Relaxed structures: Ag(001) on Mg2SiO4(100) (olivine structure)

The metal film is strained to fit the substrate, and the learned potential PET-MAD placed it. DFT then relaxed the substrate's upper half and the film's two nearest planes, with the rest of the film rigid.

The substrate's slab alone (24 Mg, 48 O and 12 Si atoms), relaxed in r2SCAN+rVV10:
84
Lattice="-5.9557 0 0 0 -14.2295 0 0 0 28.3082" pbc="T T F"
Mg -1.492 -11.657 5.5
Mg -1.492 -6.914 5.5
Mg -1.492 -2.17 5.5
O -5.801 -10.821 5.678
O -3.137 -10.82 5.678
O -5.801 -6.078 5.678
O -3.137 -6.077 5.678
O -5.801 -1.334 5.678
O -3.137 -1.334 5.678
Si -4.469 -11.473 6.356
Si -4.469 -6.73 6.356
Si -4.469 -1.987 6.356
O -4.469 -13.064 6.511
O -4.469 -8.321 6.511
O -4.469 -3.578 6.511
O -1.491 -12.975 6.859
O -1.491 -8.232 6.859
O -1.491 -3.489 6.859
Mg -5.908 -14.206 7.341
Mg -3.03 -14.206 7.342
Mg -5.908 -9.463 7.341
Mg -3.03 -9.463 7.342
Mg -5.908 -4.72 7.341
Mg -3.03 -4.72 7.342
O -4.469 -10.767 7.875
O -4.469 -6.024 7.875
O -4.469 -1.28 7.875
O -1.491 -10.618 8.245
O -1.491 -5.875 8.245
O -1.491 -1.131 8.245
Si -1.491 -12.225 8.363
Si -1.491 -7.482 8.363
Si -1.491 -2.739 8.363
O -0.193 -12.931 9.05
O -0.193 -8.188 9.05
O -0.193 -3.444 9.05
O -2.788 -12.931 9.05
O -2.788 -8.188 9.05
O -2.788 -3.445 9.05
Mg -4.467 -11.899 9.618
Mg -4.467 -7.156 9.618
Mg -4.467 -2.413 9.618
Mg -1.491 -9.517 10.202
Mg -1.491 -4.774 10.202
Mg -1.491 -0.03 10.202
O -5.767 -10.557 10.746
O -3.171 -10.557 10.746
O -5.767 -5.814 10.746
O -3.171 -5.814 10.746
O -5.767 -1.071 10.746
O -3.171 -1.071 10.746
Si -4.469 -9.851 11.431
Si -4.469 -5.108 11.431
Si -4.469 -0.365 11.431
O -4.469 -12.987 11.55
O -4.469 -8.244 11.55
O -4.469 -3.5 11.55
O -1.491 -13.131 11.928
O -1.491 -8.388 11.928
O -1.491 -3.645 11.928
Mg -2.931 -11.829 12.456
Mg -0.051 -11.829 12.455
Mg -2.931 -7.086 12.456
Mg -0.051 -7.086 12.455
Mg -2.931 -2.343 12.456
Mg -0.051 -2.343 12.455
O -4.469 -10.599 12.938
O -4.469 -5.856 12.938
O -4.469 -1.113 12.938
O -1.491 -10.686 13.286
O -1.491 -5.943 13.286
O -1.491 -1.2 13.286
Si -1.491 -13.839 13.447
Si -1.491 -9.096 13.447
Si -1.491 -4.352 13.447
O -2.824 -13.187 14.124
O -0.159 -13.187 14.124
O -2.824 -8.444 14.124
O -0.159 -8.443 14.124
O -2.824 -3.7 14.124
O -0.159 -3.7 14.124
Mg -4.469 -14.024 14.296
Mg -4.469 -9.281 14.296
Mg -4.469 -4.537 14.296

The strained film alone (40 Ag atoms), relaxed in r2SCAN+rVV10:
40
Lattice="-5.9557 0 0 0 -14.2295 0 0 0 28.3082" pbc="T T F"
Ag -4.729 -11.885 16.618
Ag -1.751 -11.885 16.618
Ag -4.729 -9.039 16.618
Ag -1.751 -9.039 16.618
Ag -4.729 -6.193 16.618
Ag -1.751 -6.193 16.618
Ag -4.729 -3.347 16.618
Ag -1.751 -3.347 16.618
Ag -4.729 -0.501 16.618
Ag -1.751 -0.501 16.618
Ag -3.239 -13.307 18.603
Ag -0.261 -13.307 18.603
Ag -3.239 -10.461 18.603
Ag -0.261 -10.461 18.603
Ag -3.239 -7.615 18.603
Ag -0.261 -7.615 18.603
Ag -3.239 -4.769 18.603
Ag -0.261 -4.769 18.603
Ag -3.239 -1.924 18.603
Ag -0.261 -1.924 18.603
Ag -4.727 -11.883 20.631
Ag -1.749 -11.883 20.631
Ag -4.727 -9.037 20.631
Ag -1.749 -9.037 20.631
Ag -4.727 -6.191 20.631
Ag -1.749 -6.191 20.631
Ag -4.727 -3.345 20.631
Ag -1.749 -3.345 20.631
Ag -4.727 -0.499 20.631
Ag -1.749 -0.499 20.631
Ag -3.238 -13.306 22.668
Ag -0.26 -13.306 22.668
Ag -3.238 -10.46 22.668
Ag -0.26 -10.46 22.668
Ag -3.238 -7.614 22.668
Ag -0.26 -7.614 22.668
Ag -3.238 -4.768 22.668
Ag -0.26 -4.768 22.668
Ag -3.238 -1.922 22.668
Ag -0.26 -1.922 22.668
